Relaxed crystal structures

MgNiGa (Cmcm), relaxed in r2SCAN:
{"group": "Cmcm", "cell": {"a": 5.046, "b": 8.466, "c": 8.113}, "sites": [["Mg", "8f", 0, 0.3225, 0.0566], ["Ni", "4a", 0, 0, 0], ["Ni", "4c", 0, 0.8168, 0.25], ["Ga", "8g", 0.2499, 0.0698, 0.25]]}

Mg2Rh3Ga (P-3m1), relaxed in r2SCAN:
{"group": "P-3m1", "cell": {"a": 4.31, "c": 5.272}, "sites": [["Ga", "1a", 0, 0, 0], ["Mg", "2d", "1/3", "2/3", 0.3391], ["Rh", "1b", 0, 0, 0.5], ["Rh", "2d", "1/3", "2/3", 0.844]]}

Mg2Ir3Ga (P-3m1), relaxed in r2SCAN:
{"group": "P-3m1", "cell": {"a": 4.326, "c": 5.28}, "sites": [["Ga", "1a", 0, 0, 0], ["Mg", "2d", "1/3", "2/3", 0.3421], ["Ir", "1b", 0, 0, 0.5], ["Ir", "2d", "1/3", "2/3", 0.8447]]}

Mg2Ni3Ga (P-3m1), relaxed in r2SCAN:
{"group": "P-3m1", "cell": {"a": 4.174, "c": 5.127}, "sites": [["Ga", "1a", 0, 0, 0], ["Mg", "2d", "1/3", "2/3", 0.3332], ["Ni", "1b", 0, 0, 0.5], ["Ni", "2d", "1/3", "2/3", 0.8436]]}

Mg2Ni3Ga (P-3m1), no spin, relaxed in r2SCAN:
{"group": "P-3m1", "cell": {"a": 4.171, "c": 5.121}, "sites": [["Ga", "1a", 0, 0, 0], ["Mg", "2d", "1/3", "2/3", 0.3336], ["Ni", "1b", 0, 0, 0.5], ["Ni", "2d", "1/3", "2/3", 0.8444]]}

Mg2IrGa (F-43m), relaxed in r2SCAN:
{"group": "F-43m", "cell": {"a": 6.292}, "sites": [["Ir", "4a", 0, 0, 0], ["Mg", "4b", 0.5, 0.5, 0.5], ["Mg", "4c", 0.25, 0.25, 0.25], ["Ga", "4d", 0.75, 0.75, 0.75]]}

MgIrGa (I4mm), relaxed in r2SCAN:
{"group": "I4mm", "cell": {"a": 3.162, "c": 9.08}, "sites": [["Ir", "2a", 0, 0, 0], ["Mg", "2a", 0, 0, 0.3264], ["Ga", "2a", 0, 0, 0.6421]]}

Mg3Ir3Ga2 (P-4m2), relaxed in r2SCAN:
{"group": "P-4m2", "cell": {"a": 4.36, "c": 6.224}, "sites": [["Ir", "1a", 0, 0, 0], ["Ir", "1b", 0.5, 0.5, 0], ["Ir", "1c", 0.5, 0.5, 0.5], ["Mg", "1d", 0, 0, 0.5], ["Mg", "2g", 0, 0.5, 0.2392], ["Ga", "2g", 0, 0.5, 0.7675]]}

Mg2RhGa (F-43m), relaxed in r2SCAN:
{"group": "F-43m", "cell": {"a": 6.307}, "sites": [["Rh", "4a", 0, 0, 0], ["Mg", "4b", 0.5, 0.5, 0.5], ["Mg", "4c", 0.25, 0.25, 0.25], ["Ga", "4d", 0.75, 0.75, 0.75]]}

Mg4Ir5Ga3 (I-4m2), relaxed in r2SCAN:
{"group": "I-4m2", "cell": {"a": 4.324, "c": 18.679}, "sites": [["Mg", "2a", 0, 0, 0], ["Ir", "2b", 0, 0, 0.5], ["Ir", "4e", 0, 0, 0.1674], ["Ir", "4e", 0, 0, 0.3331], ["Mg", "4f", 0, 0.5, 0.0886], ["Ga", "4f", 0, 0.5, 0.9088], ["Ga", "2c", 0, 0.5, 0.25], ["Mg", "2d", 0, 0.5, 0.75]]}

Mg3Ir3Ga2 (R3m), relaxed in r2SCAN:
{"group": "R3m", "cell": {"a": 4.361, "c": 21.548}, "sites": [["Mg", "3a", 0, 0, 0], ["Mg", "3a", 0, 0, 0.1285], ["Ir", "3a", 0, 0, 0.2519], ["Ga", "3a", 0, 0, 0.3798], ["Ir", "3a", 0, 0, 0.5001], ["Mg", "3a", 0, 0, 0.6213], ["Ir", "3a", 0, 0, 0.7475], ["Ga", "3a", 0, 0, 0.8704]]}
